Relaxed structures from a DFT study of hexafluoroacetylacetone (enol) adsorbed on hydroxylated hexagonal La2O3(0001), with 10.0 OH per nm²

They can include metastable forms and reference structures, such as a clean host or a free molecule. Learned potentials proposed many of the starting structures, and made any amorphous part.

A slab (C5F6H14La36O62), relaxed in r2SCAN+rVV10 with the first 45 atoms held:
123
Lattice="11.7859 0 0 -5.893 10.2069 0 0 0 33" pbc="T T F"
O 1.963 1.134 5
O 5.891 1.134 5
O 9.82 1.134 5
O -0.001 4.536 5
O 3.927 4.536 5
O 7.856 4.536 5
O -1.966 7.938 5
O 1.963 7.938 5
O 5.891 7.938 5
La -0.001 2.267 5.603
La 3.928 2.267 5.603
La 7.856 2.267 5.603
La -1.965 5.67 5.603
La 1.963 5.67 5.603
La 5.892 5.67 5.603
La -3.93 9.072 5.603
La -0.001 9.072 5.603
La 3.928 9.072 5.603
O 3.926 0 7.106
O 7.855 0 7.106
O 11.784 0 7.106
O 1.962 3.402 7.106
O 5.891 3.402 7.106
O 9.82 3.402 7.106
O -0.002 6.805 7.106
O 3.926 6.805 7.106
O 7.855 6.805 7.106
La 1.96 1.131 8.585
La 5.888 1.131 8.585
La 9.817 1.131 8.585
La -0.005 4.533 8.585
La 3.924 4.533 8.585
La 7.853 4.533 8.585
La -1.969 7.936 8.585
La 1.96 7.936 8.585
La 5.888 7.936 8.585
O -0.004 2.265 9.241
O 3.924 2.265 9.241
O 7.853 2.265 9.241
O -1.968 5.668 9.241
O 1.96 5.668 9.241
O 5.889 5.668 9.241
O -3.933 9.07 9.241
O -0.004 9.07 9.241
O 3.924 9.07 9.241
O 5.875 1.034 11.033
O 1.886 1.163 11.05
O 9.884 1.173 11.034
O 5.881 7.933 10.966
O 3.957 4.578 11.092
O 7.771 4.584 11.069
O -1.906 7.882 11.127
O 1.943 7.904 11.13
O 0.037 4.56 11.256
La 3.895 2.224 11.664
La 7.866 2.237 11.673
La -2.038 5.606 11.723
La 5.877 5.775 11.723
La -3.969 9.076 11.734
La 0.005 9.056 11.664
La -0.029 2.246 11.814
La 2.061 5.659 11.799
La 3.989 9.114 11.762
O 5.822 2.834 13.146
O 9.276 3.308 13.233
O 6.052 9.885 13.214
O -4.011 7.128 13.304
O 4.026 7.338 13.333
O 3.678 0.115 13.424
O 8.092 0.343 13.434
O 2.559 3.169 13.389
H 5.876 3.699 13.637
O -1.572 5.892 14.063
O 0.091 8.689 14.058
O 5.832 5.199 14.212
O 1.823 5.784 14.227
O -0.085 2.37 14.356
La 5.929 0.829 14.603
La 1.911 1.263 14.704
La 8.094 4.767 14.721
La 5.887 7.798 14.747
La -2.023 7.984 14.839
La 9.629 1.478 14.91
La 3.732 4.495 14.969
La 2.111 7.955 15.043
La 0.022 4.623 15.198
O 7.397 2.537 15.482
O 4.212 9.399 15.688
O -4.122 9.364 15.848
O 4.128 1.946 15.874
O 3.966 6.58 16.222
O -3.81 6.658 16.247
O -1.938 3.7 16.297
O 0.058 6.893 16.305
H 7.469 2.714 16.438
O 1.877 3.494 16.402
H 4.121 9.416 16.648
O 1.235 9.905 16.595
H -4.005 8.927 16.698
H 4.226 0.176 16.845
H 4.076 2.256 16.784
O -1.341 9.467 16.82
H -0.347 9.52 16.916
H 9.384 3.7 17.145
H 7.995 6.423 17.18
H 4.034 6.611 17.181
H -0.005 7.089 17.245
H 1.952 3.364 17.351
O 8.807 0.967 17.567
C 7.561 0.294 17.765
F 5.176 4.252 17.758
H 8.662 1.897 17.9
O 7.729 3.25 18.123
F 2.859 8.47 18.207
C 6.52 1.213 18.359
C 6.679 2.557 18.441
H 5.6 0.754 18.686
C 5.488 3.421 18.815
C 1.973 9.353 18.757
F 0.862 8.643 19.039
F 4.353 2.729 19.065
F 5.714 4.219 19.856
F 2.498 9.768 19.907

A slab (C5F6H14La36O62), relaxed in r2SCAN+rVV10 with the first 45 atoms held:
123
Lattice="11.7859 0 0 -5.893 10.2069 0 0 0 33" pbc="T T F"
O 1.963 1.134 5
O 5.891 1.134 5
O 9.82 1.134 5
O -0.001 4.536 5
O 3.927 4.536 5
O 7.856 4.536 5
O -1.966 7.938 5
O 1.963 7.938 5
O 5.891 7.938 5
La -0.001 2.267 5.603
La 3.928 2.267 5.603
La 7.856 2.267 5.603
La -1.965 5.67 5.603
La 1.963 5.67 5.603
La 5.892 5.67 5.603
La -3.93 9.072 5.603
La -0.001 9.072 5.603
La 3.928 9.072 5.603
O 3.926 0 7.106
O 7.855 0 7.106
O 11.784 0 7.106
O 1.962 3.402 7.106
O 5.891 3.402 7.106
O 9.82 3.402 7.106
O -0.002 6.805 7.106
O 3.926 6.805 7.106
O 7.855 6.805 7.106
La 1.96 1.131 8.585
La 5.888 1.131 8.585
La 9.817 1.131 8.585
La -0.005 4.533 8.585
La 3.924 4.533 8.585
La 7.853 4.533 8.585
La -1.969 7.936 8.585
La 1.96 7.936 8.585
La 5.888 7.936 8.585
O -0.004 2.265 9.241
O 3.924 2.265 9.241
O 7.853 2.265 9.241
O -1.968 5.668 9.241
O 1.96 5.668 9.241
O 5.889 5.668 9.241
O -3.933 9.07 9.241
O -0.004 9.07 9.241
O 3.924 9.07 9.241
O 5.88 7.927 10.938
O 5.868 1.042 11.015
O 1.905 1.171 11.034
O 9.878 1.18 11.023
O 3.955 4.569 11.097
O 7.771 4.561 11.069
O -1.885 7.884 11.14
O 1.941 7.902 11.139
O 0.016 4.57 11.331
La 3.902 2.231 11.682
La 7.85 2.221 11.683
La 5.883 5.778 11.723
La -3.967 9.075 11.699
La 0.02 9.074 11.694
La 4.003 9.119 11.727
La -0.013 2.232 11.785
La -2.076 5.629 11.752
La 2.058 5.654 11.806
O 5.843 2.74 13.209
O -4.026 7.091 13.203
O 6.08 9.829 13.177
O 2.458 3.24 13.349
O 9.228 3.297 13.302
O 4.016 7.324 13.303
O 3.64 0.074 13.415
O 8.135 0.23 13.377
H 5.841 3.623 13.664
O -1.625 5.912 14.132
O 0.083 8.613 14.099
O 5.787 5.17 14.179
O -0.136 2.256 14.277
O 1.746 5.851 14.293
La 1.895 1.256 14.706
La 5.937 7.8 14.728
La 5.883 0.775 14.797
La 8.039 4.739 14.772
La -2.125 8.063 14.758
La 9.549 1.426 14.905
La 2.243 8.071 14.876
La -0.025 4.48 14.99
La 3.667 4.557 14.963
O 4.125 2.178 15.739
O 7.269 2.618 15.689
O 4.501 9.5 15.737
O -4.077 9.406 15.88
O 7.87 6.71 16.114
O 4.037 6.687 16.172
O 1.86 10.185 16.247
O 1.76 3.378 16.314
O -1.954 3.561 16.283
O -1.047 9.484 16.534
H 7.444 2.43 16.617
H 4.21 9.355 16.644
H 3.9 2.153 16.674
H -4.09 8.957 16.733
H -3.674 6.48 17.034
H 0.029 8.535 16.992
H 4.002 6.734 17.132
H -2.115 3.726 17.218
O -0.439 5.862 17.177
O 0.753 7.832 17.232
H 1.631 9.96 17.153
H 1.663 3.456 17.268
H -1.607 9.711 17.281
H -1.392 5.671 17.57
C 0.106 6.86 18.01
F 2.204 5.69 18.084
O -2.607 5.844 18.341
C 1.213 6.201 18.86
C -0.946 7.446 18.903
C -2.183 6.897 18.978
F -4.219 8.084 18.96
H -0.678 8.307 19.494
F 0.73 5.183 19.582
F 1.787 7.074 19.697
C -3.256 7.588 19.798
F -2.808 8.629 20.516
F -3.878 6.75 20.633

A slab (C5F6H14La36O62), relaxed in r2SCAN+rVV10 with the first 45 atoms held:
123
Lattice="11.7859 0 0 -5.893 10.2069 0 0 0 33" pbc="T T F"
O 1.963 1.134 5
O 5.891 1.134 5
O 9.82 1.134 5
O -0.001 4.536 5
O 3.927 4.536 5
O 7.856 4.536 5
O -1.966 7.938 5
O 1.963 7.938 5
O 5.891 7.938 5
La -0.001 2.267 5.603
La 3.928 2.267 5.603
La 7.856 2.267 5.603
La -1.965 5.67 5.603
La 1.963 5.67 5.603
La 5.892 5.67 5.603
La -3.93 9.072 5.603
La -0.001 9.072 5.603
La 3.928 9.072 5.603
O 3.926 0 7.106
O 7.855 0 7.106
O 11.784 0 7.106
O 1.962 3.402 7.106
O 5.891 3.402 7.106
O 9.82 3.402 7.106
O -0.002 6.805 7.106
O 3.926 6.805 7.106
O 7.855 6.805 7.106
La 1.96 1.131 8.585
La 5.888 1.131 8.585
La 9.817 1.131 8.585
La -0.005 4.533 8.585
La 3.924 4.533 8.585
La 7.853 4.533 8.585
La -1.969 7.936 8.585
La 1.96 7.936 8.585
La 5.888 7.936 8.585
O -0.004 2.265 9.241
O 3.924 2.265 9.241
O 7.853 2.265 9.241
O -1.968 5.668 9.241
O 1.96 5.668 9.241
O 5.889 5.668 9.241
O -3.933 9.07 9.241
O -0.004 9.07 9.241
O 3.924 9.07 9.241
O 5.883 7.934 10.949
O 5.878 1.038 11.007
O 1.898 1.176 11.024
O 9.879 1.189 11.033
O 3.971 4.572 11.102
O 7.786 4.571 11.073
O 1.937 7.895 11.145
O -1.899 7.873 11.155
O -0.001 4.564 11.268
La 3.91 2.218 11.669
La 7.845 2.221 11.686
La 5.89 5.781 11.721
La -3.976 9.098 11.701
La 0.013 9.07 11.682
La 3.995 9.126 11.727
La -0.008 2.24 11.805
La -2.06 5.615 11.771
La 2.04 5.632 11.783
O 5.835 2.734 13.214
O 6.027 9.922 13.16
O 2.469 3.22 13.289
O 9.174 3.273 13.33
O -4.013 7.165 13.263
O 4.036 7.293 13.293
O 3.619 0.083 13.395
O 8.142 0.209 13.393
H 5.896 3.616 13.662
O 0.051 8.623 14.065
O 5.863 5.18 14.178
O 1.74 5.828 14.233
O -1.634 5.873 14.195
O -0.111 2.381 14.348
La 1.909 1.314 14.692
La 5.907 7.803 14.729
La -2.154 8.068 14.728
La 5.895 0.755 14.805
La 8.072 4.718 14.85
La 2.206 8.038 14.843
La 9.598 1.427 14.886
La 3.712 4.553 14.859
La 0.015 4.577 15.22
O 4.168 2.187 15.696
O 7.335 2.538 15.7
O 4.438 9.464 15.745
O -4.128 9.422 15.823
O 4.006 6.621 16.148
O 7.84 6.721 16.196
O 1.95 3.379 16.341
O -1.962 3.55 16.331
O 1.8 10.023 16.307
O -1.13 9.502 16.542
H 3.762 2.32 16.56
H 7.496 2.394 16.639
H 4.019 9.369 16.608
O 0.125 7.313 16.671
H -4.105 9.059 16.712
H -0.321 8.235 16.786
H 3.946 6.682 17.105
H 1.742 3.766 17.201
H 7.846 6.733 17.157
H 1.413 9.911 17.181
H -2.011 3.591 17.296
H -1.627 9.907 17.256
O 0.432 5.29 17.665
C 0.048 6.565 17.901
F 2.294 7.298 18.359
H -0.492 4.52 18.538
C -1.348 6.664 18.482
H -1.852 7.62 18.497
F 7.677 4.697 18.772
C 1.042 7.258 18.87
O -1.389 4.356 19.041
C -1.939 5.571 18.983
F 0.688 8.545 19.103
F 7.843 6.774 19.379
C 8.432 5.564 19.494
F 1.11 6.636 20.047
F 8.347 5.189 20.77

A slab (C5F6H14La36O62), relaxed in r2SCAN+rVV10 with the first 45 atoms held:
123
Lattice="11.7859 0 0 -5.893 10.2069 0 0 0 33" pbc="T T F"
O 1.963 1.134 5
O 5.891 1.134 5
O 9.82 1.134 5
O -0.001 4.536 5
O 3.927 4.536 5
O 7.856 4.536 5
O -1.966 7.938 5
O 1.963 7.938 5
O 5.891 7.938 5
La -0.001 2.267 5.603
La 3.928 2.267 5.603
La 7.856 2.267 5.603
La -1.965 5.67 5.603
La 1.963 5.67 5.603
La 5.892 5.67 5.603
La -3.93 9.072 5.603
La -0.001 9.072 5.603
La 3.928 9.072 5.603
O 3.926 0 7.106
O 7.855 0 7.106
O 11.784 0 7.106
O 1.962 3.402 7.106
O 5.891 3.402 7.106
O 9.82 3.402 7.106
O -0.002 6.805 7.106
O 3.926 6.805 7.106
O 7.855 6.805 7.106
La 1.96 1.131 8.585
La 5.888 1.131 8.585
La 9.817 1.131 8.585
La -0.005 4.533 8.585
La 3.924 4.533 8.585
La 7.853 4.533 8.585
La -1.969 7.936 8.585
La 1.96 7.936 8.585
La 5.888 7.936 8.585
O -0.004 2.265 9.241
O 3.924 2.265 9.241
O 7.853 2.265 9.241
O -1.968 5.668 9.241
O 1.96 5.668 9.241
O 5.889 5.668 9.241
O -3.933 9.07 9.241
O -0.004 9.07 9.241
O 3.924 9.07 9.241
O 5.884 7.931 10.944
O 5.867 1.035 11.016
O 1.905 1.171 11.04
O 9.881 1.183 11.024
O 3.953 4.574 11.095
O 7.77 4.564 11.071
O -1.887 7.882 11.133
O 1.938 7.898 11.14
O 0.017 4.57 11.306
La 3.904 2.231 11.68
La 7.846 2.217 11.676
La -2.07 5.628 11.745
La 5.881 5.779 11.717
La -3.959 9.077 11.71
La 0.016 9.069 11.698
La 3.997 9.123 11.723
La -0.013 2.239 11.79
La 2.052 5.65 11.809
O 5.846 2.747 13.198
O -4.025 7.105 13.229
O 6.076 9.853 13.184
O 2.482 3.239 13.348
O 9.209 3.283 13.3
O 4.014 7.341 13.311
O 3.65 0.068 13.42
O 8.134 0.218 13.364
H 5.833 3.631 13.652
O -1.639 5.894 14.112
O 0.085 8.602 14.112
O 5.78 5.174 14.167
O -0.128 2.298 14.284
O 1.749 5.851 14.3
La 1.892 1.264 14.697
La 5.936 7.812 14.718
La 5.881 0.781 14.781
La 8.026 4.733 14.751
La -2.094 8.035 14.814
La 9.564 1.427 14.88
La 2.245 8.076 14.883
La 3.666 4.558 14.963
La -0.035 4.525 15.071
O 4.126 2.183 15.732
O 7.25 2.629 15.677
O 4.529 9.52 15.757
O -4.05 9.405 15.885
O 7.841 6.692 16.145
O 7.774 0.012 16.231
O 4.055 6.696 16.171
O 1.759 3.356 16.332
O -1.983 3.544 16.299
O -1.038 9.534 16.547
H 7.455 2.412 16.592
H 3.906 2.157 16.668
H -4.106 8.967 16.74
H 4.218 9.376 16.657
O -0.51 6.08 17.005
H 0.099 8.633 17.038
H 7.987 6.5 17.082
H 4.009 6.754 17.129
H 1.682 9.993 17.144
H 9.675 3.622 17.249
H 1.705 3.41 17.29
O 0.814 7.946 17.303
H -1.627 9.815 17.252
H -1.73 5.699 17.697
C 0.081 6.904 17.925
F 2.163 5.7 17.967
O -2.513 5.791 18.398
C 1.134 6.117 18.744
C -0.926 7.476 18.905
C -2.115 6.883 19.064
F -4.255 7.832 19.198
F 0.594 5.013 19.288
H -0.658 8.346 19.485
F 1.668 6.844 19.735
C -3.193 7.433 19.953
F -2.791 8.498 20.657
F -3.658 6.517 20.812

A slab (C5F6H14La36O62), relaxed in r2SCAN+rVV10 with the first 45 atoms held:
123
Lattice="11.7859 0 0 -5.893 10.2069 0 0 0 33" pbc="T T F"
O 1.963 1.134 5
O 5.891 1.134 5
O 9.82 1.134 5
O -0.001 4.536 5
O 3.927 4.536 5
O 7.856 4.536 5
O -1.966 7.938 5
O 1.963 7.938 5
O 5.891 7.938 5
La -0.001 2.267 5.603
La 3.928 2.267 5.603
La 7.856 2.267 5.603
La -1.965 5.67 5.603
La 1.963 5.67 5.603
La 5.892 5.67 5.603
La -3.93 9.072 5.603
La -0.001 9.072 5.603
La 3.928 9.072 5.603
O 3.926 0 7.106
O 7.855 0 7.106
O 11.784 0 7.106
O 1.962 3.402 7.106
O 5.891 3.402 7.106
O 9.82 3.402 7.106
O -0.002 6.805 7.106
O 3.926 6.805 7.106
O 7.855 6.805 7.106
La 1.96 1.131 8.585
La 5.888 1.131 8.585
La 9.817 1.131 8.585
La -0.005 4.533 8.585
La 3.924 4.533 8.585
La 7.853 4.533 8.585
La -1.969 7.936 8.585
La 1.96 7.936 8.585
La 5.888 7.936 8.585
O -0.004 2.265 9.241
O 3.924 2.265 9.241
O 7.853 2.265 9.241
O -1.968 5.668 9.241
O 1.96 5.668 9.241
O 5.889 5.668 9.241
O -3.933 9.07 9.241
O -0.004 9.07 9.241
O 3.924 9.07 9.241
O 5.889 1.021 11.02
O 1.909 1.172 11.039
O 5.889 7.954 10.972
O 9.87 1.196 11.085
O 4.003 4.578 11.077
O 7.807 4.57 11.101
O -1.948 7.874 11.125
O 1.927 7.864 11.117
O -0.033 4.606 11.284
La 3.936 2.229 11.667
La 7.82 2.212 11.703
La 0.023 2.279 11.713
La 5.894 5.794 11.745
La 0.005 9.031 11.655
La -3.971 9.097 11.742
La 3.946 9.082 11.738
La 2.074 5.615 11.815
La -2.097 5.658 11.825
O 5.851 2.721 13.27
O 2.623 3.238 13.318
O 4.02 7.236 13.304
O -4.041 7.324 13.316
O 5.81 9.955 13.303
O 8.089 0.09 13.378
O 3.668 0.169 13.376
O 8.895 3.089 13.572
H 5.905 3.651 13.627
O -0.048 8.542 13.991
O -0.02 2.5 14.124
O 5.922 5.162 14.162
O 1.723 5.769 14.198
O -1.865 5.684 14.268
La 5.791 0.659 14.633
La 9.891 1.223 14.611
La 1.957 1.356 14.676
La 5.871 7.791 14.767
La 2.063 7.942 14.939
La 3.779 4.515 14.963
La -2.126 7.915 14.962
La 7.957 4.485 15.147
La -0.023 4.615 15.243
O 4.125 2.126 15.619
O -4.192 9.432 15.817
O 4.23 9.356 15.851
O 3.877 6.578 16.24
O 9.939 3.151 16.257
O 1.796 3.415 16.303
O 7.809 6.68 16.266
O 0.04 6.851 16.328
O -1.204 9.594 16.511
O 1.499 9.977 16.478
H 4.228 2.064 16.577
O 7.127 2.252 16.563
H -4.161 9.179 16.745
H 3.848 9.33 16.735
H 7.329 1.235 16.761
H 0.68 9.682 16.92
O 5.879 4.087 17.072
H -1.832 10.063 17.066
H 9.848 2.989 17.199
H 2.109 3.354 17.212
H 7.621 6.533 17.198
H 3.965 6.634 17.196
H -0.086 7.268 17.186
C 6.438 2.975 17.607
H 4.656 4.187 17.927
F 8.315 4.401 18.105
C 5.481 2.076 18.36
O 3.875 3.812 18.51
H 5.776 1.069 18.619
C 7.524 3.427 18.634
F 2.188 1.56 18.735
C 4.306 2.575 18.773
F 8.343 2.425 19.009
C 3.29 1.747 19.512
F 6.978 3.945 19.737
F 3.755 0.53 19.822
F 2.878 2.339 20.636

A slab (C5F6H14La36O62), relaxed in r2SCAN+rVV10 with the first 45 atoms held:
123
Lattice="11.7859 0 0 -5.893 10.2069 0 0 0 33" pbc="T T F"
O 1.963 1.134 5
O 5.891 1.134 5
O 9.82 1.134 5
O -0.001 4.536 5
O 3.927 4.536 5
O 7.856 4.536 5
O -1.966 7.938 5
O 1.963 7.938 5
O 5.891 7.938 5
La -0.001 2.267 5.603
La 3.928 2.267 5.603
La 7.856 2.267 5.603
La -1.965 5.67 5.603
La 1.963 5.67 5.603
La 5.892 5.67 5.603
La -3.93 9.072 5.603
La -0.001 9.072 5.603
La 3.928 9.072 5.603
O 3.926 0 7.106
O 7.855 0 7.106
O 11.784 0 7.106
O 1.962 3.402 7.106
O 5.891 3.402 7.106
O 9.82 3.402 7.106
O -0.002 6.805 7.106
O 3.926 6.805 7.106
O 7.855 6.805 7.106
La 1.96 1.131 8.585
La 5.888 1.131 8.585
La 9.817 1.131 8.585
La -0.005 4.533 8.585
La 3.924 4.533 8.585
La 7.853 4.533 8.585
La -1.969 7.936 8.585
La 1.96 7.936 8.585
La 5.888 7.936 8.585
O -0.004 2.265 9.241
O 3.924 2.265 9.241
O 7.853 2.265 9.241
O -1.968 5.668 9.241
O 1.96 5.668 9.241
O 5.889 5.668 9.241
O -3.933 9.07 9.241
O -0.004 9.07 9.241
O 3.924 9.07 9.241
O 5.873 1.044 11.025
O 1.894 1.156 11.042
O 9.897 1.173 11.046
O 5.875 7.944 10.963
O 3.967 4.567 11.106
O 7.773 4.564 11.064
O -1.897 7.879 11.11
O 1.95 7.913 11.131
O -0.005 4.563 11.28
La 3.896 2.222 11.679
La 7.861 2.222 11.688
La -2.088 5.637 11.748
La 5.895 5.783 11.729
La -3.944 9.059 11.745
La 0.003 9.069 11.668
La 3.984 9.113 11.745
La 0.002 2.253 11.797
La 2.041 5.644 11.753
O 5.853 2.789 13.194
O -4.043 7.078 13.224
O 2.435 3.181 13.321
O 9.171 3.275 13.349
O -5.639 9.817 13.304
O 3.641 0.11 13.444
O 8.131 0.275 13.404
O 4.032 7.361 13.358
H 5.848 3.669 13.658
O 0.044 8.678 14.029
O 1.746 5.814 14.128
O -1.667 5.878 14.109
O 5.791 5.191 14.206
O -0.152 2.299 14.315
La 5.895 0.814 14.718
La 1.879 1.249 14.686
La 5.913 7.812 14.735
La 8.025 4.733 14.805
La 9.562 1.424 14.937
La 3.654 4.562 14.898
La 2.11 7.994 14.926
La -1.965 7.956 14.962
La -0.012 4.572 15.066
O 4.118 2.234 15.669
O 7.318 2.573 15.734
O 4.535 9.519 15.856
O -3.802 9.516 16.124
O 3.883 6.636 16.222
O 7.819 6.7 16.168
O 0.048 6.88 16.217
O -1.931 3.657 16.344
O 1.718 10.05 16.269
O 1.786 3.56 16.379
H 4.066 2.115 16.622
H 7.411 2.363 16.669
H 4.137 9.34 16.715
O -1.229 9.888 16.725
H -2.205 9.899 16.845
H -4.123 9.072 16.914
H -3.728 6.842 17.094
H 3.893 6.706 17.181
H 0.031 6.931 17.177
H 1.442 9.907 17.185
H 1.865 3.433 17.328
H -2.073 3.692 17.294
H -0.805 9.48 17.528
O -2.271 7.648 18.271
O 0.307 9.113 18.648
F 2.826 8.024 18.8
F 8.177 5.495 18.936
C -1.666 6.896 19.046
C 0.511 8.063 19.289
F -1.727 4.508 19.354
C -0.349 6.991 19.54
C -2.434 5.648 19.56
C 1.948 7.963 19.84
H 0.012 6.187 20.164
F 2.215 6.831 20.505
F 2.229 8.991 20.647
F -2.676 5.726 20.876
